Relaxed structures from a DFT study of these cases:
- tricarbonyl(trimethylenemethane)ruthenium adsorbed on a full inhibitor layer of 2,2,6,6-tetramethyl-3,5-heptanedione (enol) (bound by Hthd → C11H19O2* + ½ H2; 1.3 per nm²) on bare Cu(111)
- the reaction Ru(tmm)(CO)3 → Ru(tmm)(CO)2* + CO* (Ru(tmm)(CO)3 = tricarbonyl(trimethylenemethane)ruthenium) at a full inhibitor layer of 2,2,6,6-tetramethyl-3,5-heptanedione (enol) (bound by Hthd → C11H19O2* + ½ H2; 1.3 per nm²) on bare Cu(111)
- the reaction Ru(tmm)(CO)3 → Ru(CO)3* + tmm* (Ru(tmm)(CO)3 = tricarbonyl(trimethylenemethane)ruthenium) at a full inhibitor layer of 2,2,6,6-tetramethyl-3,5-heptanedione (enol) (bound by Hthd → C11H19O2* + ½ H2; 1.3 per nm²) on bare Cu(111)
- the reaction [C11H19O2]* + Ru(tmm)(CO)3 → [C11H19O2]Ru(tmm)(CO)2* + CO (Ru(tmm)(CO)3 = tricarbonyl(trimethylenemethane)ruthenium) at a full inhibitor layer of 2,2,6,6-tetramethyl-3,5-heptanedione (enol) (bound by Hthd → C11H19O2* + ½ H2; 1.3 per nm²) on bare Cu(111)
- tricarbonyl(trimethylenemethane)ruthenium adsorbed on a full inhibitor layer of 2,2,6,6-tetramethyl-3,5-heptanedione (enol) (bound by Hthd → C11H19O2* + ½ H2; 1.3 per nm²), less one molecule per cell, on bare Cu(111)
- the reaction Ru(tmm)(CO)3 → Ru(tmm)(CO)2* + CO* (Ru(tmm)(CO)3 = tricarbonyl(trimethylenemethane)ruthenium) at a full inhibitor layer of 2,2,6,6-tetramethyl-3,5-heptanedione (enol) (bound by Hthd → C11H19O2* + ½ H2; 1.3 per nm²), less one molecule per cell, on bare Cu(111)

They can include metastable forms and reference structures, such as a clean host or a free molecule. Learned potentials proposed many of the starting structures, and made any amorphous part.

A slab (C29Cu108H44O7Ru), relaxed in r2SCAN+rVV10 with the first 54 atoms held:
189
Lattice="13.0813 0 0 -6.5407 11.3288 0 0 0 30" pbc="T T F"
Cu 2.907 0 6
Cu 7.267 0 6
Cu 11.628 0 6
Cu 0.727 1.259 6
Cu 5.087 1.259 6
Cu 9.448 1.259 6
Cu -1.454 2.518 6
Cu 2.907 2.518 6
Cu 7.267 2.518 6
Cu 0.727 3.776 6
Cu 5.087 3.776 6
Cu 9.448 3.776 6
Cu -1.454 5.035 6
Cu 2.907 5.035 6
Cu 7.267 5.035 6
Cu -3.634 6.294 6
Cu 0.727 6.294 6
Cu 5.087 6.294 6
Cu -1.454 7.553 6
Cu 2.907 7.553 6
Cu 7.267 7.553 6
Cu -3.634 8.811 6
Cu 0.727 8.811 6
Cu 5.087 8.811 6
Cu -5.814 10.07 6
Cu -1.453 10.07 6
Cu 2.907 10.07 6
Cu 1.454 0 8.056
Cu 5.814 0 8.056
Cu 10.174 0 8.056
Cu -0.727 1.259 8.056
Cu 3.634 1.259 8.056
Cu 7.994 1.259 8.056
Cu 1.454 2.518 8.056
Cu 5.814 2.518 8.056
Cu 10.174 2.518 8.056
Cu -0.727 3.776 8.056
Cu 3.634 3.776 8.056
Cu 7.994 3.776 8.056
Cu -2.907 5.035 8.056
Cu 1.454 5.035 8.056
Cu 5.814 5.035 8.056
Cu -0.727 6.294 8.056
Cu 3.634 6.294 8.056
Cu 7.994 6.294 8.056
Cu -2.907 7.553 8.056
Cu 1.454 7.553 8.056
Cu 5.814 7.553 8.056
Cu -5.087 8.811 8.056
Cu -0.727 8.811 8.056
Cu 3.634 8.811 8.056
Cu -2.907 10.07 8.056
Cu 1.454 10.07 8.056
Cu 5.814 10.07 8.056
Cu 2.178 1.241 10.099
Cu 10.909 1.235 10.09
Cu 6.551 1.265 10.099
Cu 0.011 2.504 10.123
Cu 4.36 2.522 10.093
Cu 8.717 2.521 10.114
Cu 2.157 3.775 10.115
Cu 6.544 3.758 10.106
Cu 10.876 3.777 10.134
Cu -0.019 5.007 10.076
Cu 4.329 5.017 10.104
Cu 2.194 6.271 10.052
Cu 6.53 6.267 10.077
Cu 4.367 7.53 10.13
Cu 8.729 7.513 10.103
Cu -0.035 7.559 10.053
Cu -2.172 8.78 10.104
Cu 2.175 8.779 10.078
Cu 6.537 8.812 10.116
Cu 4.363 10.045 10.097
Cu -4.377 10.056 10.126
Cu -0.012 10.064 10.071
Cu -2.2 11.31 10.103
Cu 2.173 11.318 10.071
Cu 6.54 11.303 10.109
Cu 8.717 5.023 10.163
Cu -2.189 6.299 10.189
Cu 0.726 6.357 11.947
Cu 5.094 1.243 12.098
Cu 9.45 1.198 12.079
Cu 0.72 1.251 12.117
Cu 2.92 2.533 12.082
Cu 11.599 2.476 12.107
Cu 7.209 5.033 12.15
Cu 2.876 7.52 12.129
Cu 7.264 7.528 12.076
Cu -3.604 8.766 12.086
Cu 0.726 8.83 12.078
Cu 2.869 10.041 12.08
Cu -1.436 10.053 12.113
Cu 0.723 11.301 12.101
Cu 5.059 11.326 12.131
Cu 7.252 2.465 12.189
Cu 0.707 3.739 12.218
Cu 9.467 3.74 12.225
Cu 5.056 3.754 12.171
Cu -1.416 5.02 12.177
Cu 5.054 6.274 12.182
Cu 5.037 8.742 12.174
Cu 7.302 10.002 12.188
Cu -3.565 11.301 12.169
Cu 2.829 5.048 12.255
Cu 9.435 6.249 12.26
Cu -1.404 7.543 12.338
C 5.695 5.012 13.569
O 1.566 0.164 13.776
O 5.751 10.028 13.753
O 8.334 3.169 13.934
Ru 0.765 5.39 14.209
O 8.946 6.056 14.206
H 3.138 9.715 14.245
H 3.868 1.272 14.322
C 0.004 3.656 14.31
C -1.368 7.886 14.348
H 7.958 0.642 14.485
H 2.668 2.558 14.532
H 1.312 8.333 14.485
H -1.234 8.96 14.493
H -2.385 7.582 14.576
H 4.626 7.814 14.64
H 6.361 1.364 14.651
O 5.808 5.02 14.738
O -0.51 2.727 14.805
C 1.348 0.243 15.039
H 7.3 7.904 15.012
C 5.765 10.264 15.024
H 3.382 11.269 15.047
C 3.284 1.826 15.064
C -0.371 7.135 15.106
C 1.001 7.491 15.097
H -4.137 8.514 15.086
C 7.233 1.015 15.212
C 8.349 3.284 15.212
C 3.328 10.195 15.215
C 2.235 5.066 15.276
C 8.815 5.728 15.416
H -2.781 10.502 15.587
C -6.339 11.042 15.639
H 3.98 2.378 15.695
H -1.636 5.471 15.707
C 4.619 8.125 15.689
C 8.132 8.104 15.69
H 6.916 0.176 15.838
C -0.642 5.899 15.781
C 4.621 9.651 15.829
C 2.437 0.88 15.907
C 8.772 4.413 15.906
H 2.476 9.98 15.862
O 3.106 4.899 16.019
H 1.586 7.339 15.997
C 7.795 2.136 16.079
H 3.713 7.723 16.145
H 5.47 7.674 16.191
H 9.851 1.453 16.402
H 5.878 3.132 16.386
C 8.545 6.85 16.446
H 7.823 8.868 16.401
C -3.189 11.082 16.42
H -0.141 5.713 16.726
H -2.492 7.59 16.736
H -6.427 11.183 16.702
H 1.126 2.394 16.777
H 6.564 5.999 16.875
H 4.188 0.197 16.967
C 8.941 1.633 16.974
C 6.653 2.643 16.976
H 8.724 4.33 16.98
C 1.855 1.649 17.1
H -3.719 10.403 17.089
C -3.302 7.145 17.311
C 4.673 10.005 17.316
C 7.409 6.438 17.403
H 8.649 0.702 17.467
H 6.208 1.796 17.506
H 4.626 11.082 17.486
H 2.666 2.166 17.616
H 9.18 2.363 17.749
H 7.003 3.357 17.722
H 1.375 0.987 17.823
H -2.928 6.238 17.792
H 3.816 9.549 17.817
H 5.577 9.614 17.789
H 7.067 7.321 17.95
H 7.754 5.717 18.146
H -3.586 7.848 18.099

A slab (C29Cu108H44O7Ru), relaxed in r2SCAN+rVV10 with the first 54 atoms held:
189
Lattice="13.0813 0 0 -6.5407 11.3288 0 0 0 30" pbc="T T F"
Cu 2.907 0 6
Cu 7.267 0 6
Cu 11.628 0 6
Cu 0.727 1.259 6
Cu 5.087 1.259 6
Cu 9.448 1.259 6
Cu -1.454 2.518 6
Cu 2.907 2.518 6
Cu 7.267 2.518 6
Cu 0.727 3.776 6
Cu 5.087 3.776 6
Cu 9.448 3.776 6
Cu -1.454 5.035 6
Cu 2.907 5.035 6
Cu 7.267 5.035 6
Cu -3.634 6.294 6
Cu 0.727 6.294 6
Cu 5.087 6.294 6
Cu -1.454 7.553 6
Cu 2.907 7.553 6
Cu 7.267 7.553 6
Cu -3.634 8.811 6
Cu 0.727 8.811 6
Cu 5.087 8.811 6
Cu -5.814 10.07 6
Cu -1.453 10.07 6
Cu 2.907 10.07 6
Cu 1.454 0 8.056
Cu 5.814 0 8.056
Cu 10.174 0 8.056
Cu -0.727 1.259 8.056
Cu 3.634 1.259 8.056
Cu 7.994 1.259 8.056
Cu 1.454 2.518 8.056
Cu 5.814 2.518 8.056
Cu 10.174 2.518 8.056
Cu -0.727 3.776 8.056
Cu 3.634 3.776 8.056
Cu 7.994 3.776 8.056
Cu -2.907 5.035 8.056
Cu 1.454 5.035 8.056
Cu 5.814 5.035 8.056
Cu -0.727 6.294 8.056
Cu 3.634 6.294 8.056
Cu 7.994 6.294 8.056
Cu -2.907 7.553 8.056
Cu 1.454 7.553 8.056
Cu 5.814 7.553 8.056
Cu -5.087 8.811 8.056
Cu -0.727 8.811 8.056
Cu 3.634 8.811 8.056
Cu -2.907 10.07 8.056
Cu 1.454 10.07 8.056
Cu 5.814 10.07 8.056
Cu 8.727 0.014 10.111
Cu 2.178 1.236 10.09
Cu 6.548 1.266 10.102
Cu 10.882 1.253 10.09
Cu -0.014 2.517 10.092
Cu 4.36 2.506 10.081
Cu 2.163 3.772 10.105
Cu 6.54 3.761 10.089
Cu 10.876 3.774 10.148
Cu -0.008 5.016 10.094
Cu 4.324 5.018 10.101
Cu 8.73 4.998 10.147
Cu -2.18 6.27 10.101
Cu 2.175 6.269 10.095
Cu 6.538 6.284 10.087
Cu -0.006 7.532 10.074
Cu 4.352 7.543 10.101
Cu 8.709 7.525 10.098
Cu -2.186 8.8 10.07
Cu 2.163 8.787 10.078
Cu 6.54 8.804 10.139
Cu 4.353 10.043 10.09
Cu -4.381 10.056 10.133
Cu -0.004 10.066 10.068
Cu -2.204 11.307 10.101
Cu 6.54 11.285 10.104
Cu 8.712 2.523 10.191
Cu 0.698 1.247 12.054
Cu 5.066 1.227 12.103
Cu 2.905 2.493 12.075
Cu 11.622 2.499 12.102
Cu 5.047 3.765 12.09
Cu 7.257 5.028 12.115
Cu 0.704 6.319 12.102
Cu 5.077 6.262 12.076
Cu 2.877 7.528 12.131
Cu 7.295 7.499 12.138
Cu -1.459 7.551 12.099
Cu -3.596 8.75 12.084
Cu 0.709 8.806 12.092
Cu -1.443 10.038 12.104
Cu 2.875 10.019 12.093
Cu 0.7 11.293 12.1
Cu 5.061 11.294 12.066
Cu 9.421 1.195 12.196
Cu 7.2 2.51 12.205
Cu 0.701 3.729 12.18
Cu -1.42 5.045 12.168
Cu 2.896 5.03 12.238
Cu -3.616 6.28 12.163
Cu 5.028 8.764 12.163
Cu 7.268 10.047 12.245
Cu -3.596 11.321 12.184
Cu 9.459 3.819 12.37
O 6.471 8.842 13.835
O 9.823 2.27 13.913
O -4.573 10.778 13.897
H 11.444 0.486 13.996
C 6.918 2.768 14.001
H 1.982 11.269 14.239
Ru 1.234 5.126 14.339
H 5.955 6.257 14.289
H -1.85 10.431 14.393
H 3.488 1.367 14.536
C 0.663 3.34 14.478
C 3.074 4.692 14.499
H -1.387 6.414 14.541
H 0.507 8.02 14.495
H 4.173 7.95 14.606
H 4.521 10.257 14.75
O 0.268 2.34 14.923
O 9.339 5.008 14.864
O 4.062 4.318 14.985
C 4.7 11.309 14.956
O 6.742 2.897 15.123
C 1.081 7.332 15.107
C 6.727 8.778 15.096
C -4.478 10.44 15.123
C 9.907 2.079 15.197
C -0.764 5.771 15.153
H 7.427 6.221 15.258
C 6.347 6.365 15.31
C 2.188 11.238 15.316
H 12.155 0.081 15.541
H 2.011 7.71 15.504
C -2.046 10.255 15.459
C 3.408 1.181 15.612
H -1.26 4.919 15.592
H -2.151 9.178 15.613
H 2.237 10.186 15.607
C 10.044 0.623 15.664
C 4.432 7.88 15.668
C -5.364 9.534 15.726
H 7.886 0.376 15.832
C 0.376 6.319 15.817
H 5.905 5.565 15.901
C 5.938 7.73 15.883
C -3.301 11.019 15.918
H 2.566 1.76 15.995
C 9.587 4.466 15.955
H -1.175 10.607 16.018
H 4.322 1.553 16.079
C 9.844 3.076 16.139
H 3.943 6.988 16.065
H -4.102 7.104 16.194
H 4.032 8.75 16.191
C 1.167 5.369 16.531
H -2.406 7.035 16.638
H -5.232 9.364 16.779
H 0.678 4.536 17.022
H 2.111 5.685 16.959
C -3.414 6.785 16.973
C 10.263 0.469 17.172
H 9.965 2.76 17.16
C 9.566 5.293 17.274
H 7.38 5.153 17.352
C 6.186 7.783 17.392
H 3.863 10.738 17.399
C -3.454 10.845 17.431
H 11.156 1.001 17.505
H 7.22 7.576 17.657
H -3.422 9.795 17.729
H 9.404 0.816 17.75
H -1.395 5.085 17.779
H 5.906 8.757 17.8
H -4.384 11.288 17.794
H 3.916 0.023 17.928
H 5.566 7.026 17.877
H -3.613 7.358 17.882
C 8.243 4.953 17.983
C -2.373 4.937 18.237
H 8.216 3.897 18.26
H 10.651 3.915 18.61
H 8.149 5.547 18.896
H -2.431 5.601 19.105

A slab (C22Cu108H38O4), relaxed in r2SCAN+rVV10 with the first 54 atoms held:
172
Lattice="13.0813 0 0 -6.5407 11.3288 0 0 0 25" pbc="T T F"
Cu 2.907 0 6
Cu 7.267 0 6
Cu 11.628 0 6
Cu 0.727 1.259 6
Cu 5.087 1.259 6
Cu 9.448 1.259 6
Cu -1.454 2.518 6
Cu 2.907 2.518 6
Cu 7.267 2.518 6
Cu 0.727 3.776 6
Cu 5.087 3.776 6
Cu 9.448 3.776 6
Cu -1.454 5.035 6
Cu 2.907 5.035 6
Cu 7.267 5.035 6
Cu -3.634 6.294 6
Cu 0.727 6.294 6
Cu 5.087 6.294 6
Cu -1.454 7.553 6
Cu 2.907 7.553 6
Cu 7.267 7.553 6
Cu -3.634 8.811 6
Cu 0.727 8.811 6
Cu 5.087 8.811 6
Cu -5.814 10.07 6
Cu -1.453 10.07 6
Cu 2.907 10.07 6
Cu 1.454 0 8.056
Cu 5.814 0 8.056
Cu 10.174 0 8.056
Cu -0.727 1.259 8.056
Cu 3.634 1.259 8.056
Cu 7.994 1.259 8.056
Cu 1.454 2.518 8.056
Cu 5.814 2.518 8.056
Cu 10.174 2.518 8.056
Cu -0.727 3.776 8.056
Cu 3.634 3.776 8.056
Cu 7.994 3.776 8.056
Cu -2.907 5.035 8.056
Cu 1.454 5.035 8.056
Cu 5.814 5.035 8.056
Cu -0.727 6.294 8.056
Cu 3.634 6.294 8.056
Cu 7.994 6.294 8.056
Cu -2.907 7.553 8.056
Cu 1.454 7.553 8.056
Cu 5.814 7.553 8.056
Cu -5.087 8.811 8.056
Cu -0.727 8.811 8.056
Cu 3.634 8.811 8.056
Cu -2.907 10.07 8.056
Cu 1.454 10.07 8.056
Cu 5.814 10.07 8.056
Cu -0.004 0.004 10.142
Cu 2.15 1.247 10.118
Cu 6.533 1.241 10.087
Cu 10.896 1.238 10.099
Cu 0.002 2.496 10.135
Cu 4.356 2.499 10.081
Cu 8.709 2.503 10.081
Cu 2.166 3.76 10.108
Cu 6.548 3.773 10.112
Cu 10.893 3.768 10.072
Cu 0.001 5.009 10.102
Cu 4.355 5.015 10.082
Cu 8.714 5.04 10.136
Cu -2.203 6.292 10.131
Cu 2.173 6.283 10.083
Cu 6.538 6.272 10.1
Cu -0.024 7.54 10.103
Cu 4.35 7.535 10.077
Cu 8.723 7.53 10.125
Cu -2.189 8.795 10.11
Cu 2.178 8.796 10.083
Cu 6.533 8.814 10.098
Cu -4.375 10.046 10.123
Cu -0.002 10.056 10.086
Cu 4.357 10.067 10.101
Cu -2.187 11.318 10.077
Cu 2.169 11.316 10.086
Cu 5.096 1.243 12.137
Cu 9.413 1.226 12.135
Cu 2.958 2.496 12.111
Cu 7.256 2.472 12.121
Cu 11.566 2.506 12.098
Cu 5.068 3.748 12.123
Cu 9.449 3.713 12.098
Cu -1.453 4.993 12.103
Cu 2.911 5.032 12.106
Cu 0.731 6.284 12.115
Cu 5.046 6.275 12.112
Cu 2.887 7.536 12.13
Cu 7.208 7.555 12.093
Cu 0.735 8.803 12.121
Cu 5.04 8.769 12.1
Cu 2.875 10.046 12.125
Cu -1.432 10.083 12.099
Cu -3.602 11.313 12.105
Cu 0.722 11.308 12.137
Cu 0.724 1.239 12.235
Cu 0.711 3.805 12.178
Cu 7.212 4.972 12.186
Cu 9.456 6.244 12.216
Cu -1.401 7.542 12.177
Cu -3.652 8.83 12.162
Cu 7.263 10.022 12.174
Cu 5.016 11.312 12.161
O -2.808 7.598 13.822
O 6.487 11.242 13.828
O 1.036 2.548 13.89
O 8.142 5.806 13.866
H 4.541 9.611 14.415
H -1.748 9.867 14.403
H 7.837 3.212 14.532
H 5.856 4.834 14.501
H -0.222 7.832 14.549
H 1.163 5.113 14.612
H 6.923 8.736 14.581
H 2.782 4.41 14.666
C -0.034 0.059 15.108
C 0.927 2.38 15.145
C 8.357 5.788 15.124
C -2.855 7.452 15.099
C 1.922 4.696 15.281
C -1.98 9.757 15.468
C 4.575 9.863 15.48
C 7.942 3.408 15.604
C 6.018 5.015 15.568
C -0.45 7.779 15.619
C 6.927 9.006 15.643
H -2.984 10.158 15.631
H 3.895 10.703 15.645
C 0.424 1.21 15.742
C -3.733 6.572 15.735
H 5.661 6.023 15.793
H 8.988 3.244 15.876
H -0.334 6.742 15.941
C -1.866 8.294 15.915
H -5.125 9.225 15.936
C 6.002 10.196 15.928
C 7.49 4.835 15.955
H 2.242 5.488 15.962
H 4.203 8.998 16.036
H -1.266 10.37 16.023
H 7.323 2.682 16.138
C 1.384 3.512 16.076
H 5.405 4.3 16.123
H 0.286 8.392 16.145
H 6.593 8.136 16.213
H -0.634 4.311 16.283
H 3.338 2.603 16.385
H 0.396 1.213 16.818
H -3.67 6.518 16.807
C 0.187 3.975 16.923
C 2.506 2.981 16.985
C -2.113 8.221 17.423
C 5.996 10.454 17.436
C 7.634 5.046 17.463
H 2.163 2.177 17.637
H -0.189 3.181 17.569
H 2.878 3.794 17.613
H 0.492 4.813 17.556
H -3.123 8.545 17.684
H 5.351 11.294 17.702
H 8.645 4.83 17.813
H 7.374 6.066 17.756
H -1.957 7.214 17.815
H -6.081 10.646 17.821
H -1.407 8.883 17.929
H 5.612 9.566 17.944
H 6.954 4.366 17.98

A slab (C29Cu108H44O7Ru), relaxed in r2SCAN+rVV10 with the first 54 atoms held:
189
Lattice="13.0813 0 0 -6.5407 11.3288 0 0 0 30" pbc="T T F"
Cu 2.907 0 6
Cu 7.267 0 6
Cu 11.628 0 6
Cu 0.727 1.259 6
Cu 5.087 1.259 6
Cu 9.448 1.259 6
Cu -1.454 2.518 6
Cu 2.907 2.518 6
Cu 7.267 2.518 6
Cu 0.727 3.776 6
Cu 5.087 3.776 6
Cu 9.448 3.776 6
Cu -1.454 5.035 6
Cu 2.907 5.035 6
Cu 7.267 5.035 6
Cu -3.634 6.294 6
Cu 0.727 6.294 6
Cu 5.087 6.294 6
Cu -1.454 7.553 6
Cu 2.907 7.553 6
Cu 7.267 7.553 6
Cu -3.634 8.811 6
Cu 0.727 8.811 6
Cu 5.087 8.811 6
Cu -5.814 10.07 6
Cu -1.453 10.07 6
Cu 2.907 10.07 6
Cu 1.454 0 8.056
Cu 5.814 0 8.056
Cu 10.174 0 8.056
Cu -0.727 1.259 8.056
Cu 3.634 1.259 8.056
Cu 7.994 1.259 8.056
Cu 1.454 2.518 8.056
Cu 5.814 2.518 8.056
Cu 10.174 2.518 8.056
Cu -0.727 3.776 8.056
Cu 3.634 3.776 8.056
Cu 7.994 3.776 8.056
Cu -2.907 5.035 8.056
Cu 1.454 5.035 8.056
Cu 5.814 5.035 8.056
Cu -0.727 6.294 8.056
Cu 3.634 6.294 8.056
Cu 7.994 6.294 8.056
Cu -2.907 7.553 8.056
Cu 1.454 7.553 8.056
Cu 5.814 7.553 8.056
Cu -5.087 8.811 8.056
Cu -0.727 8.811 8.056
Cu 3.634 8.811 8.056
Cu -2.907 10.07 8.056
Cu 1.454 10.07 8.056
Cu 5.814 10.07 8.056
Cu 6.522 1.23 10.086
Cu 10.88 1.238 10.078
Cu -0.008 2.514 10.082
Cu 4.336 2.509 10.093
Cu 8.717 2.497 10.094
Cu 2.17 3.748 10.138
Cu 6.551 3.777 10.104
Cu 10.899 3.768 10.086
Cu 0.001 5.038 10.065
Cu 4.354 5.021 10.073
Cu 2.178 6.286 10.085
Cu 6.541 6.262 10.099
Cu 4.353 7.541 10.085
Cu 8.729 7.514 10.112
Cu -0.024 7.559 10.134
Cu -2.179 8.787 10.095
Cu 2.162 8.782 10.065
Cu 6.554 8.809 10.099
Cu -4.367 10.078 10.131
Cu -0.003 10.064 10.103
Cu 4.376 10.057 10.056
Cu -2.219 11.316 10.125
Cu 2.158 11.314 10.098
Cu 6.538 11.305 10.105
Cu 2.165 1.245 10.167
Cu 8.729 5.018 10.183
Cu -2.191 6.277 10.167
Cu 2.984 9.987 12.01
Cu 0.643 1.241 12.121
Cu 5.051 1.268 12.087
Cu 11.583 2.449 12.063
Cu 7.221 2.497 12.083
Cu 0.73 3.839 12.142
Cu 5.062 3.779 12.094
Cu -1.369 5.022 12.119
Cu 2.922 5.062 12.117
Cu 0.778 6.338 12.096
Cu 5.073 6.277 12.113
Cu 7.251 7.521 12.075
Cu -3.625 8.786 12.077
Cu 5.094 8.76 12.105
Cu -1.473 10.059 12.098
Cu 5.058 11.264 12.145
Cu 7.186 0.017 12.197
Cu 9.363 1.161 12.183
Cu 2.884 2.551 12.221
Cu 9.467 3.661 12.155
Cu 7.228 4.988 12.217
Cu 2.919 7.542 12.153
Cu -1.395 7.581 12.224
Cu 0.772 8.844 12.212
Cu 7.242 10.005 12.182
Cu 9.457 6.26 12.272
Cu -3.652 11.312 12.285
C -0.675 1.459 13.94
C -0.502 3.96 13.937
O -2.411 6.898 13.942
O 2.834 1.544 14.033
C 10.354 2.865 13.999
O 8.201 5.518 13.975
O -4.965 10.351 13.992
C -1.295 2.753 14.058
Ru 2.002 10.525 14.192
H 11.799 0.62 14.287
H 0.358 1.4 14.288
H 9.809 1.989 14.339
H 6.553 3.581 14.341
H 0.523 3.887 14.315
H -0.986 4.854 14.33
H 9.963 3.806 14.383
C 0.267 11.274 14.406
H 5.714 9.181 14.463
H 2.621 4.164 14.636
H 7.038 8.017 14.649
H 0.18 6.988 14.66
H -1.321 9.081 14.668
H 4.283 3.634 14.846
O 5.829 0.365 14.892
C 2.644 8.914 14.94
H 7.899 2.623 14.98
C 8.497 5.342 15.204
C -2.489 6.726 15.211
C 6.344 8.663 15.196
C -5.104 10.578 15.24
C 2.6 1.459 15.283
C 7.075 3.281 15.257
C 3.36 3.858 15.383
H 5.834 5.71 15.501
O 3.003 7.976 15.517
C 9.18 0.115 15.673
C -0.044 6.886 15.728
C -1.497 8.919 15.734
C 9.61 5.937 15.814
H 5.687 8.037 15.796
C 2.036 0.331 15.89
H 6.379 2.698 15.855
H 3.535 4.715 16.035
H 0.057 5.836 16.014
H -2.463 9.361 15.99
C 7.553 4.489 16.055
C -1.437 7.427 16.072
C 7.076 9.659 16.083
C 2.876 2.665 16.197
H 5.451 11.121 16.191
H 0.77 3.279 16.281
H 0.705 7.457 16.274
H -0.718 9.45 16.282
C 6.351 5.377 16.403
O 9.535 0.675 16.622
H -4.45 8.22 16.582
H 4.825 1.838 16.734
H 9.707 5.785 16.874
C 6.035 10.486 16.855
H 1.889 0.387 16.957
C 1.6 3.068 16.958
H 5.648 4.808 17.014
H 6.667 6.254 16.969
C -5.13 8.904 17.092
C 3.943 2.248 17.224
H 9.123 3.437 17.152
C 8.198 3.982 17.349
H 5.342 9.808 17.36
H 1.801 3.974 17.537
C -1.653 7.248 17.576
H 6.491 11.124 17.612
H 1.273 2.293 17.651
H -4.542 9.587 17.708
H 4.236 3.115 17.821
H 7.505 3.294 17.839
H 7.314 8.316 17.758
H 3.56 1.487 17.905
H -1.555 6.204 17.883
H -2.627 7.619 17.9
H 8.405 4.789 18.055
H -0.888 7.818 18.106
